Relaxed structures from a DFT study of Co(CO) adsorbed on Co/Si-terminated CoSi(100) precovered with 8.5 SiCl per nm²

They can include metastable forms and reference structures, such as a clean host or a free molecule. Learned potentials proposed many of the starting structures, and made any amorphous part.

A slab (CCl10Co49OSi58), relaxed in rev-vdW-DF2 with the first 48 atoms held:
119
Lattice="12.4992 0 0 -3.1248 9.3744 0 0 0 25" pbc="T T F"
Co 0 2.219 6
Co 6.25 2.219 6
Co 3.125 5.344 6
Co 9.374 5.344 6
Co 0 8.469 6
Co 6.25 8.469 6
Si 0.983 0 6.055
Si 7.232 0 6.055
Si 4.107 3.125 6.055
Si 10.357 3.125 6.055
Si 0.983 6.25 6.055
Si 7.232 6.25 6.055
Si 4.687 0.58 6.874
Si 10.937 0.58 6.874
Co 2.468 1.562 6.929
Co 8.718 1.562 6.929
Si 1.562 3.704 6.874
Si 7.812 3.704 6.874
Co -0.657 4.687 6.929
Co 5.593 4.687 6.929
Si -1.562 6.829 6.874
Si 4.687 6.829 6.874
Co 2.468 7.812 6.929
Co 8.718 7.812 6.929
Co 4.687 2.468 8.21
Co 10.937 2.468 8.21
Co 1.562 5.593 8.21
Co 7.812 5.593 8.21
Co -1.562 8.718 8.21
Co 4.687 8.718 8.21
Si 0.58 1.562 8.264
Si 6.829 1.562 8.264
Si 3.704 4.687 8.264
Si 9.954 4.687 8.264
Si 0.58 7.812 8.264
Si 6.829 7.812 8.264
Co 5.344 0 9.139
Co 11.594 0 9.139
Si 3.125 0.983 9.084
Si 9.374 0.983 9.084
Co 2.219 3.125 9.139
Co 8.469 3.125 9.139
Si 0 4.107 9.084
Si 6.25 4.107 9.084
Co -0.906 6.25 9.139
Co 5.344 6.25 9.139
Si 3.125 7.232 9.084
Si 9.374 7.232 9.084
Co 0.006 2.238 10.438
Co 6.25 2.211 10.408
Co 3.14 5.336 10.431
Co 9.372 5.34 10.437
Co 6.251 8.439 10.438
Co -0.009 8.468 10.435
Si 0.982 0.03 10.499
Si 4.107 3.134 10.467
Si 10.377 3.136 10.51
Si 7.217 6.23 10.49
Si 0.984 6.26 10.495
Si 4.115 9.34 10.469
Si 4.667 0.572 11.276
Si 10.96 0.606 11.272
Co 8.774 1.527 11.304
Co 2.472 1.57 11.341
Si 1.563 3.695 11.308
Si 7.832 3.673 11.287
Si 4.672 6.78 11.34
Si -1.54 6.859 11.27
Co 2.474 7.819 11.336
Co 8.723 7.817 11.28
Co -0.654 4.704 11.411
Co 5.604 4.671 11.371
Si 6.879 1.542 12.568
Co 4.731 2.444 12.619
Co 1.553 5.569 12.596
Co 11.021 2.474 12.719
Si 3.736 4.626 12.745
Si 9.956 4.669 12.742
Co 7.821 5.509 12.669
Si 6.799 7.776 12.727
Co 4.701 8.637 12.665
Co -1.531 8.744 12.711
Si 0.614 7.816 12.833
Si 0.624 1.551 12.924
Si 9.306 7.08 13.299
Si 9.455 0.816 13.445
Co 8.418 9.269 13.45
Co 5.345 0.079 13.543
Si 3.13 0.943 13.503
Co 8.51 2.96 13.53
Si 6.316 3.957 13.537
Si 3.008 7.265 13.545
Co 2.249 3.066 13.573
Si 0.142 4.074 13.642
Co -1.021 6.321 13.556
Co 5.459 6.086 13.763
Si 5.362 1.942 14.81
Co 3.004 5.417 14.808
Si 4.15 9.322 14.783
Si 10.346 3.063 14.882
Si 7.42 6.245 14.908
Si -1.65 8.035 14.952
Si 7.632 2.186 15.444
Si -1.293 5.128 15.37
Si 8.527 8.245 15.484
Si 2.448 3.432 15.684
Si 4.771 6.009 15.875
C 2.109 6.184 16.078
Cl 10.813 1.897 16.538
Cl 8.101 5.026 16.488
Cl -0.55 8.958 16.459
Cl 4.27 2.279 16.69
Cl 4.572 8.162 16.678
O 1.624 6.739 16.97
Cl 1.332 3.176 17.394
Cl -1.153 5.525 17.389
Cl 7.685 2.093 17.537
Cl 8.34 8.368 17.573
Cl 5.185 5.326 17.787

A slab (CCl10Co49OSi58), relaxed in rev-vdW-DF2 with the first 48 atoms held:
119
Lattice="12.4992 0 0 -3.1248 9.3744 0 0 0 25" pbc="T T F"
Co 0 2.219 6
Co 6.25 2.219 6
Co 3.125 5.344 6
Co 9.374 5.344 6
Co 0 8.469 6
Co 6.25 8.469 6
Si 0.983 0 6.055
Si 7.232 0 6.055
Si 4.107 3.125 6.055
Si 10.357 3.125 6.055
Si 0.983 6.25 6.055
Si 7.232 6.25 6.055
Si 4.687 0.58 6.874
Si 10.937 0.58 6.874
Co 2.468 1.562 6.929
Co 8.718 1.562 6.929
Si 1.562 3.704 6.874
Si 7.812 3.704 6.874
Co -0.657 4.687 6.929
Co 5.593 4.687 6.929
Si -1.562 6.829 6.874
Si 4.687 6.829 6.874
Co 2.468 7.812 6.929
Co 8.718 7.812 6.929
Co 4.687 2.468 8.21
Co 10.937 2.468 8.21
Co 1.562 5.593 8.21
Co 7.812 5.593 8.21
Co -1.562 8.718 8.21
Co 4.687 8.718 8.21
Si 0.58 1.562 8.264
Si 6.829 1.562 8.264
Si 3.704 4.687 8.264
Si 9.954 4.687 8.264
Si 0.58 7.812 8.264
Si 6.829 7.812 8.264
Co 5.344 0 9.139
Co 11.594 0 9.139
Si 3.125 0.983 9.084
Si 9.374 0.983 9.084
Co 2.219 3.125 9.139
Co 8.469 3.125 9.139
Si 0 4.107 9.084
Si 6.25 4.107 9.084
Co -0.906 6.25 9.139
Co 5.344 6.25 9.139
Si 3.125 7.232 9.084
Si 9.374 7.232 9.084
Co 0.011 2.242 10.438
Co 6.262 2.211 10.417
Co 3.135 5.337 10.431
Co 9.371 5.333 10.444
Co 6.265 8.445 10.419
Co -0.007 8.473 10.437
Si 0.983 0.032 10.504
Si 4.111 3.127 10.473
Si 10.377 3.134 10.507
Si 7.221 6.224 10.487
Si 0.978 6.261 10.495
Si 4.117 9.354 10.452
Si 4.668 0.58 11.282
Si 10.967 0.597 11.274
Co 8.783 1.53 11.297
Si 7.833 3.642 11.318
Si 1.565 3.697 11.317
Si 4.674 6.787 11.318
Si -1.544 6.861 11.275
Co 2.446 7.84 11.329
Co 8.72 7.813 11.277
Co 2.473 1.569 11.355
Co -0.665 4.706 11.416
Co 5.611 4.665 11.364
Si 6.917 1.488 12.617
Co 4.76 2.428 12.611
Co 1.528 5.586 12.594
Co 4.672 8.667 12.567
Co 11.034 2.444 12.699
Si 3.739 4.622 12.721
Co 7.806 5.478 12.673
Si 6.777 7.8 12.717
Co -1.518 8.749 12.712
Si 9.94 4.634 12.752
Si 0.647 1.545 12.94
Si 0.614 7.828 12.869
Si 9.287 7.049 13.287
Si 9.45 0.774 13.439
Si 3.176 0.958 13.536
Si 3.034 7.297 13.502
Co 8.439 9.234 13.465
Co 5.391 0.072 13.595
Co 8.56 2.865 13.6
Co 2.265 3.075 13.584
Si 6.276 4.007 13.56
Si 0.136 4.069 13.634
Co -1.046 6.323 13.576
Co 5.413 6.176 13.653
Co 3.028 5.435 14.732
Si 5.554 2.017 14.815
Si 10.466 3.01 14.879
Si 7.285 6.201 14.903
Si -1.712 8.089 14.937
Si -1.37 5.148 15.38
Si 7.827 1.798 15.518
Si 8.457 8.166 15.492
Si 3.688 8.992 15.496
Si 2.558 3.475 15.707
Si 4.572 6.759 15.667
C 1.987 6.038 15.968
Cl 11.2 1.847 16.43
Cl -0.645 9.082 16.426
Cl 7.681 4.92 16.498
Cl 4.425 2.575 16.674
O 1.308 6.477 16.795
Cl 1.464 3.272 17.442
Cl -1.449 5.518 17.403
Cl 2.685 9.095 17.36
Cl 8.178 2.092 17.558
Cl 8.259 8.299 17.567
Cl 5.018 6.448 17.672

A slab (Cl10Co48Si58), relaxed in rev-vdW-DF2 with the first 48 atoms held:
116
Lattice="12.4992 0 0 -3.1248 9.3744 0 0 0 25" pbc="T T F"
Co 0 2.219 6
Co 6.25 2.219 6
Co 3.125 5.344 6
Co 9.374 5.344 6
Co 0 8.469 6
Co 6.25 8.469 6
Si 0.983 0 6.055
Si 7.232 0 6.055
Si 4.107 3.125 6.055
Si 10.357 3.125 6.055
Si 0.983 6.25 6.055
Si 7.232 6.25 6.055
Si 4.687 0.58 6.874
Si 10.937 0.58 6.874
Co 2.468 1.562 6.929
Co 8.718 1.562 6.929
Si 1.562 3.704 6.874
Si 7.812 3.704 6.874
Co -0.657 4.687 6.929
Co 5.593 4.687 6.929
Si -1.562 6.829 6.874
Si 4.687 6.829 6.874
Co 2.468 7.812 6.929
Co 8.718 7.812 6.929
Co 4.687 2.468 8.21
Co 10.937 2.468 8.21
Co 1.562 5.593 8.21
Co 7.812 5.593 8.21
Co -1.562 8.718 8.21
Co 4.687 8.718 8.21
Si 0.58 1.562 8.264
Si 6.829 1.562 8.264
Si 3.704 4.687 8.264
Si 9.954 4.687 8.264
Si 0.58 7.812 8.264
Si 6.829 7.812 8.264
Co 5.344 0 9.139
Co 11.594 0 9.139
Si 3.125 0.983 9.084
Si 9.374 0.983 9.084
Co 2.219 3.125 9.139
Co 8.469 3.125 9.139
Si 0 4.107 9.084
Si 6.25 4.107 9.084
Co -0.906 6.25 9.139
Co 5.344 6.25 9.139
Si 3.125 7.232 9.084
Si 9.374 7.232 9.084
Co 0.006 2.235 10.429
Co 6.253 2.201 10.412
Co 9.373 5.339 10.435
Co 3.135 5.351 10.417
Co 6.237 8.441 10.443
Co -0.009 8.469 10.432
Si 0.978 0.019 10.497
Si 4.106 3.141 10.467
Si 10.377 3.135 10.504
Si 7.215 6.23 10.488
Si 0.985 6.264 10.507
Si 4.104 9.324 10.498
Si 4.667 0.573 11.276
Si 10.954 0.604 11.269
Co 8.77 1.522 11.307
Co 2.467 1.556 11.335
Si 1.563 3.703 11.295
Si 7.835 3.651 11.292
Co 5.618 4.665 11.345
Si -1.542 6.853 11.273
Co 8.716 7.813 11.281
Co -0.646 4.702 11.396
Si 4.671 6.79 11.366
Co 2.471 7.812 11.37
Si 6.885 1.523 12.592
Co 4.728 2.467 12.602
Co 7.822 5.481 12.649
Co 1.594 5.595 12.616
Co 11.028 2.469 12.703
Si 3.733 4.673 12.742
Si 9.957 4.662 12.738
Si 6.776 7.793 12.719
Co -1.542 8.72 12.704
Co 4.642 8.643 12.753
Si 0.625 1.526 12.921
Si 0.62 7.814 12.869
Si 9.287 7.055 13.308
Si 9.45 0.806 13.446
Co 8.417 9.261 13.446
Co 5.313 0.084 13.514
Si 3.126 0.944 13.499
Co 2.254 3.056 13.467
Co 8.544 2.928 13.571
Si 0.144 4.049 13.583
Si 6.312 3.953 13.553
Co 5.456 6.074 13.62
Co -1.015 6.31 13.561
Si 2.994 7.181 13.688
Si 5.339 1.959 14.806
Si 10.43 3.057 14.888
Si 7.292 6.263 14.901
Si -1.662 8.052 14.944
Si 3.902 9.317 15.004
Si 2.642 3.875 15.425
Si -1.32 5.175 15.378
Si 4.097 5.754 15.371
Si 7.672 2.161 15.473
Si 8.5 8.22 15.473
Cl -0.511 8.961 16.425
Cl 11.075 1.933 16.51
Cl 7.774 5.035 16.524
Cl 4.232 2.444 16.632
Cl 3.196 8.616 16.86
Cl 1.437 3.999 17.106
Cl -1.353 5.673 17.382
Cl 4.712 5.902 17.365
Cl 7.914 2.152 17.539
Cl 8.253 8.346 17.548
